Relaxed crystal structures

YMg3 (Fm-3m), relaxed in PBE:
{"group": "Fm-3m", "cell": {"a": 7.324}, "sites": [["Y", "4a", 0, 0, 0], ["Mg", "4b", 0.5, 0.5, 0.5], ["Mg", "8c", 0.25, 0.25, 0.25]]}

YMg7 (Cmcm), relaxed in PBE:
{"group": "Cmcm", "cell": {"a": 6.61, "b": 22.555, "c": 5.169}, "sites": [["Y", "4c", 0, 0.211, 0.25], ["Mg", "4c", 0, 0.4607, 0.25], ["Mg", "4c", 0, 0.7007, 0.25], ["Mg", "4c", 0, 0.9559, 0.25], ["Mg", "8g", 0.2484, 0.0795, 0.25], ["Mg", "8g", 0.2461, 0.3378, 0.25]]}

Y5Mg3 (Im-3m), relaxed in PBE:
{"group": "Im-3m", "cell": {"a": 7.724}, "sites": [["Y", "2a", 0, 0, 0], ["Y", "8c", 0.25, 0.25, 0.25], ["Mg", "6b", 0, 0.5, 0.5]]}

Y5Mg3 (P4/mmm), relaxed in PBE:
{"group": "P4/mmm", "cell": {"a": 3.726, "c": 16.627}, "sites": [["Y", "1a", 0, 0, 0], ["Y", "2h", 0.5, 0.5, 0.1458], ["Mg", "2g", 0, 0, 0.2656], ["Y", "2h", 0.5, 0.5, 0.3836], ["Mg", "1b", 0, 0, 0.5]]}

YMg3 (Pm-3m), relaxed in PBE:
{"group": "Pm-3m", "cell": {"a": 4.67}, "sites": [["Y", "1a", 0, 0, 0], ["Mg", "3c", 0, 0.5, 0.5]]}

Y3Mg13 (Im-3m), relaxed in PBE:
{"group": "Im-3m", "cell": {"a": 9.276}, "sites": [["Y", "6b", 0, 0.5, 0.5], ["Mg", "2a", 0, 0, 0], ["Mg", "24h", 0, 0.2501, 0.2501]]}

YMg3 (P63/mmc), relaxed in PBE:
{"group": "P6_3/mmc", "cell": {"a": 6.696, "c": 5.174}, "sites": [["Y", "2c", "1/3", "2/3", 0.25], ["Mg", "6h", 0.8375, 0.675, 0.25]]}

YMg3 (R-3m), relaxed in PBE:
{"group": "R-3m", "cell": {"a": 6.617, "c": 40.115}, "sites": [["Y", "3a", 0, 0, 0], ["Y", "6c", 0, 0, 0.4014], ["Y", "6c", 0, 0, 0.1302], ["Mg", "9e", 0.5, 0, 0], ["Mg", "18h", 0.4963, 0.5037, 0.3991], ["Mg", "18h", 0.5022, 0.4978, 0.1338]]}
